Relaxed point defects in Cu2InGaTe2Se2 (C2)

Each is one defect in a periodic cell, named by the atoms that it adds and removes. Nearby atoms may have rearranged, and its site needn't be the most stable one. Unless it was free, the lattice is the bulk crystal's, which may come from another functional.

One interstitial Zn atom (Cu12Ga6In6Se12Te12Zn, charge +2), loosely relaxed in HSE06:
49
Lattice="4.1806 -5.8718 8.353 4.1806 5.8718 8.353 -8.3229 0 8.346" pbc="T T T"
In -0.061 0.027 4.222
Ga 2.096 -2.717 6.261
Cu 2.102 3.131 6.267
Se 0.029 -1.399 6.413
In -4.135 0.066 8.295
Te 1.976 1.6 8.311
Te 2.316 -4.174 8.394
Cu 0.003 -0.025 8.403
Te -1.912 1.668 8.406
Cu 4.175 5.814 8.383
Ga -2.069 -2.616 10.442
Se 0.013 -1.391 10.401
Cu -2.053 3.287 10.437
Se 0.137 4.432 10.367
Se 4.184 4.458 10.388
Cu 2.104 -2.661 10.461
Se -4.146 -1.385 10.47
Se 4.206 -1.399 10.496
Ga 2.259 2.995 10.452
Te 1.884 -4.245 12.46
Cu 4.177 -0.058 12.503
Cu -4.156 -0.021 12.461
Te -2.232 1.676 12.459
Te 6.043 1.701 12.484
Te -2.035 -4.204 12.587
In -0.021 0.065 12.573
Te -6.12 1.599 12.57
Te 2.251 1.611 12.62
Se 4.181 -1.502 14.425
Se -4.156 -1.402 14.456
Cu 2.08 3.327 14.499
Se -0.029 4.497 14.458
Ga 2.081 -2.789 14.597
Ga -2.034 3.091 14.618
Cu -2.032 -2.544 14.732
Se 0.086 -1.373 14.762
Se -4.12 4.388 14.797
In 4.387 0.012 16.483
Te -2.214 -4.252 16.617
In -4.093 0.027 16.644
Te 2.064 1.648 16.669
Cu 0.124 -0.046 16.834
Te -1.852 1.626 16.75
Ga -2.198 -2.871 18.785
Se -0.053 -1.425 18.848
Zn 2.136 0.009 18.803
Cu -2.049 3.201 18.764
Cu 4.06 -0.047 20.711
In -0.171 0.016 21.082

One interstitial Zn atom (Cu12Ga6In6Se12Te12Zn, charge +1, atomic moments summing to 0.7 μB), loosely relaxed in HSE06:
49
Lattice="4.1806 -5.8718 8.353 4.1806 5.8718 8.353 -8.3229 0 8.346" pbc="T T T"
In -0.039 0.015 4.203
Ga 2.094 -2.732 6.258
Cu 2.098 3.133 6.267
Se 0.031 -1.405 6.393
In -4.164 0.081 8.302
Te 1.983 1.601 8.307
Te 2.291 -4.206 8.385
Cu 0.007 -0.027 8.386
Te -1.918 1.658 8.403
Cu 4.177 5.801 8.366
Cu 2.057 -2.687 10.44
Ga -2.067 -2.64 10.44
Se -0.001 -1.382 10.397
Ga 2.282 3.028 10.439
Cu -2.051 3.264 10.435
Se 0.199 4.391 10.411
Se 4.243 4.453 10.372
Se -4.135 -1.381 10.476
Se 4.118 -1.394 10.509
Te 1.905 -4.254 12.463
Cu 4.183 -0.056 12.522
Cu -4.167 -0.015 12.472
Te -2.225 1.665 12.461
Te 6.082 1.667 12.485
Te -1.997 -4.145 12.625
In 0 0.066 12.578
Te -6.134 1.608 12.564
Te 2.268 1.627 12.618
Se 4.178 -1.49 14.459
Se -4.168 -1.4 14.471
Cu 2.064 3.328 14.509
Se -0.046 4.511 14.459
Ga 2.088 -2.788 14.598
Ga -2.041 3.092 14.615
Cu -2.029 -2.544 14.729
Se 0.1 -1.365 14.777
Se -4.12 4.394 14.762
Te -2.243 -4.231 16.633
In 4.319 0.005 16.553
Te 2.052 1.721 16.616
In -4.105 0.022 16.661
Te -1.857 1.612 16.742
Cu 0.152 -0.024 16.85
Ga -2.235 -2.81 18.802
Se -0.108 -1.475 18.814
Zn 2.127 -0.027 18.795
Cu -2.013 3.177 18.77
Cu 4.066 -0.031 20.711
In -0.087 0.013 21.016

One interstitial Zn atom (Cu12Ga6In6Se12Te12Zn), relaxed in HSE06:
49
Lattice="4.1806 -5.8718 8.353 4.1806 5.8718 8.353 -8.3229 0 8.346" pbc="T T T"
In 0 0.045 4.164
Ga 2.195 -2.706 6.22
Cu 1.824 3.066 6.231
Se 0.175 -1.358 6.352
In -3.999 -0.036 8.288
Te 2.017 1.593 8.295
Cu 0.034 -0.035 8.38
Te -1.87 1.683 8.427
Cu 3.931 -5.618 8.53
Te 2.097 -3.928 8.508
Se 4.131 4.504 10.3
Se -0.038 -1.396 10.396
Ga 2.13 3.084 10.414
Ga -2.034 -2.817 10.456
Se -4.038 -1.393 10.52
Se 4.325 -1.368 10.488
Cu -1.969 3.169 10.506
Se 0.12 4.452 10.497
Cu 2.153 -2.461 10.594
Te 6.04 1.854 12.367
Te 1.972 -4.184 12.47
Cu -4.068 -0.015 12.53
Cu 4.253 -0.019 12.498
Te 2.274 1.58 12.531
Cu 0.107 5.791 12.515
Te -1.929 -4.385 12.554
In -0.017 0.035 12.569
Te -6.058 1.596 12.553
Te -2.149 1.722 12.597
Se -4.057 -1.424 14.497
Se 4.007 -1.408 14.492
Se 0.523 4.427 14.479
Cu -2.068 -2.805 14.57
Ga 2.011 -2.761 14.635
Cu 2.462 3.035 14.629
Se -0.03 -1.46 14.719
Se 7.234 -0.736 14.685
Ga -1.532 3.14 14.702
Zn -3.079 4.721 15.35
Te -2.149 -4.365 16.621
In -4.003 0.082 16.632
In 4.28 0.025 16.672
Te 2.011 1.571 16.677
Cu 0.124 -0.188 16.772
Te -1.708 1.559 16.807
Cu -2.029 3.322 18.649
Ga -2.041 -2.822 18.772
Se 0.043 -1.54 18.754
In -0.148 0.121 20.752
